Relaxed surfaces of CaPbTe2 (R-3m)

Miller indices refer to the conventional cell with roughly a = 4.5 Å, c = 22.2 Å. A slab's termination, or an adsorbate's site, needn't be the most stable one. Unless it was free, the lattice is the bulk crystal's, which may come from another functional.

A (10-14) slab (5 Ca, 5 Pb and 10 Te atoms), relaxed in r2SCAN+rVV10:
20
Lattice="4.5402 0 0 0 9.1334 0 0 0 27.9655" pbc="T T F"
Te 0 4.676 7.496
Te 0 9.094 7.537
Pb 2.27 2.271 7.682
Ca 2.27 6.886 7.692
Pb 0 4.627 10.642
Ca 0 0.01 10.709
Te 2.27 2.249 10.741
Te 2.27 6.906 10.774
Te 0 0.036 13.912
Ca 2.27 2.257 13.983
Pb 2.27 6.824 13.983
Te 0 4.478 14.054
Te 2.27 2.265 17.224
Te 2.27 6.742 17.191
Ca 0 4.504 17.256
Pb 0 9.021 17.323
Pb 2.27 2.242 20.284
Ca 2.27 6.761 20.274
Te 0 4.553 20.428
Te 0 8.972 20.469

A (10-17) slab (12 Ca, 12 Pb and 24 Te atoms), relaxed in r2SCAN+rVV10:
48
Lattice="9.0805 0 0 -2.2701 11.8367 0 0 0 29.9263" pbc="T T F"
Pb -0.016 6.664 7.755
Te 6.853 4.744 8.158
Te 2.239 4.795 8.162
Ca 0.029 2.739 8.906
Ca 4.517 2.763 8.894
Te 2.294 0.553 9.304
Te 6.795 0.572 9.331
Pb 2.347 10.237 10.15
Pb 6.727 10.22 10.158
Te -0.009 7.899 10.59
Te 4.547 7.954 10.617
Ca 2.306 5.784 11.165
Ca 6.774 5.769 11.152
Te 4.541 3.596 11.85
Te 0 3.612 11.874
Pb 2.265 1.374 12.357
Pb 6.82 1.407 12.419
Te 2.259 10.925 13.14
Te 6.823 10.928 13.139
Ca 4.542 8.732 13.643
Ca -0.001 8.728 13.7
Te 2.266 6.621 14.271
Te 6.815 6.616 14.27
Pb 0.014 4.4 14.952
Pb 4.526 4.389 14.975
Te 2.275 2.168 15.655
Te 6.805 2.173 15.657
Ca 4.541 0.061 16.227
Ca -0.002 0.057 16.283
Te 0.012 9.701 16.786
Te 4.528 9.698 16.788
Pb 6.801 7.382 17.508
Pb 2.276 7.415 17.57
Te -0.001 5.193 18.077
Te 4.54 5.177 18.052
Ca 2.234 3.005 18.761
Ca 6.847 3.02 18.774
Te -0.007 0.835 19.309
Te 4.549 0.89 19.336
Pb -0.077 10.389 19.776
Pb 4.623 10.406 19.768
Te 2.247 8.236 20.622
Te 6.826 8.217 20.595
Ca 0.023 6.026 21.032
Ca 4.511 6.05 21.02
Te 2.302 3.994 21.765
Te 6.768 4.045 21.768
Pb 4.556 2.125 22.171

A (0001) slab (4 Ca, 4 Pb and 8 Te atoms), relaxed in r2SCAN+rVV10:
16
Lattice="4.5402 0 0 0 7.8639 0 0 0 29.9779" pbc="T T F"
Pb 0 0.16 7.956
Te 0 2.643 9.441
Te 2.27 6.561 9.395
Ca 2.27 1.355 11.204
Ca 0 5.202 11.29
Te 0 7.846 13.046
Te 2.27 3.945 13.073
Pb 2.27 6.574 14.95
Pb 0 2.6 15.028
Te 2.27 1.329 16.932
Te 0 5.23 16.905
Ca 2.27 3.972 18.688
Ca 0 7.819 18.774
Te 2.27 6.532 20.537
Te 0 2.613 20.583
Pb 2.27 1.15 22.022

A (10-11) slab (8 Ca, 8 Pb and 16 Te atoms), relaxed in r2SCAN+rVV10:
32
Lattice="7.925 0 0 2.6011 8.7 0 0 0 30.5117" pbc="T T F"
Pb 5.672 5.447 7.779
Te 6.72 2.755 8.459
Te 8.087 7.019 8.48
Ca 7.894 0.07 9.585
Ca 9.167 4.312 9.604
Te 3.928 5.954 10.288
Te 2.591 1.581 10.368
Pb 5.291 3.078 11.296
Pb 6.648 7.564 11.282
Te 6.658 0.371 12.366
Te 7.956 4.742 12.39
Ca 1.36 1.981 13.296
Ca 2.63 6.306 13.363
Te 3.89 3.585 14.313
Te 5.178 7.921 14.288
Pb 6.575 5.145 15.222
Pb 5.252 0.797 15.289
Te 7.937 2.357 16.199
Te 9.25 6.721 16.223
Ca 3.873 8.336 17.149
Ca 2.542 3.961 17.216
Te 3.871 1.2 18.121
Te 5.168 5.571 18.146
Pb 6.536 2.864 19.216
Pb 7.78 7.078 19.23
Te 1.31 4.361 20.144
Te 10.5 8.687 20.224
Ca 2.659 1.63 20.908
Ca 3.932 5.872 20.927
Te 6.341 7.622 22.032
Te 5.107 3.187 22.053
Pb 6.155 0.495 22.732
